Relaxed crystal structures

K2PdPt3O6 (R-3m), relaxed in r2SCAN+rVV10:
{"group": "R-3m", "cell": {"a": 6.226, "c": 17.983}, "sites": [["K", "6c", 0, 0, 0.1707], ["Pd", "3a", 0, 0, 0], ["Pt", "9e", 0.5, 0, 0], ["O", "18h", 0.1659, 0.8341, 0.72]]}

KNbO2 (R-3m), relaxed in r2SCAN+rVV10:
{"group": "R-3m", "cell": {"a": 2.993, "c": 38.87}, "sites": [["K", "3a", 0, 0, 0], ["K", "3b", 0, 0, 0.5], ["Nb", "6c", 0, 0, 0.0841], ["O", "6c", 0, 0, 0.2825], ["O", "6c", 0, 0, 0.2162]]}

KTaO2 (R-3m), relaxed in r2SCAN+rVV10:
{"group": "R-3m", "cell": {"a": 2.975, "c": 39.029}, "sites": [["K", "3a", 0, 0, 0], ["K", "3b", 0, 0, 0.5], ["Ta", "6c", 0, 0, 0.0842], ["O", "6c", 0, 0, 0.2826], ["O", "6c", 0, 0, 0.2161]]}

KReN2 (R-3m), relaxed in r2SCAN+rVV10:
{"group": "R-3m", "cell": {"a": 2.878, "c": 39.754}, "sites": [["K", "3a", 0, 0, 0], ["K", "3b", 0, 0, 0.5], ["Re", "6c", 0, 0, 0.084], ["N", "6c", 0, 0, 0.2805], ["N", "6c", 0, 0, 0.2184]]}

LiReN2 (R-3m), relaxed in r2SCAN+rVV10:
{"group": "R-3m", "cell": {"a": 2.799, "c": 32.287}, "sites": [["Li", "3a", 0, 0, 0], ["Li", "3b", 0, 0, 0.5], ["Re", "6c", 0, 0, 0.0841], ["N", "6c", 0, 0, 0.2884], ["N", "6c", 0, 0, 0.2103]]}

KNaNb2O4 (R-3m), relaxed in r2SCAN+rVV10:
{"group": "R-3m", "cell": {"a": 2.968, "c": 36.788}, "sites": [["K", "3a", 0, 0, 0], ["Na", "3b", 0, 0, 0.5], ["Nb", "6c", 0, 0, 0.0891], ["O", "6c", 0, 0, 0.2796], ["O", "6c", 0, 0, 0.209]]}

KNbS2 (R-3m), relaxed in r2SCAN+rVV10:
{"group": "R-3m", "cell": {"a": 3.455, "c": 46.14}, "sites": [["K", "3a", 0, 0, 0], ["K", "3b", 0, 0, 0.5], ["Nb", "6c", 0, 0, 0.0839], ["S", "6c", 0, 0, 0.2828], ["S", "6c", 0, 0, 0.2163]]}

KNbO2 (R-3m), relaxed in r2SCAN:
{"group": "R-3m", "cell": {"a": 3.002, "c": 39.024}, "sites": [["K", "3a", 0, 0, 0], ["K", "3b", 0, 0, 0.5], ["Nb", "6c", 0, 0, 0.0841], ["O", "6c", 0, 0, 0.2824], ["O", "6c", 0, 0, 0.2164]]}
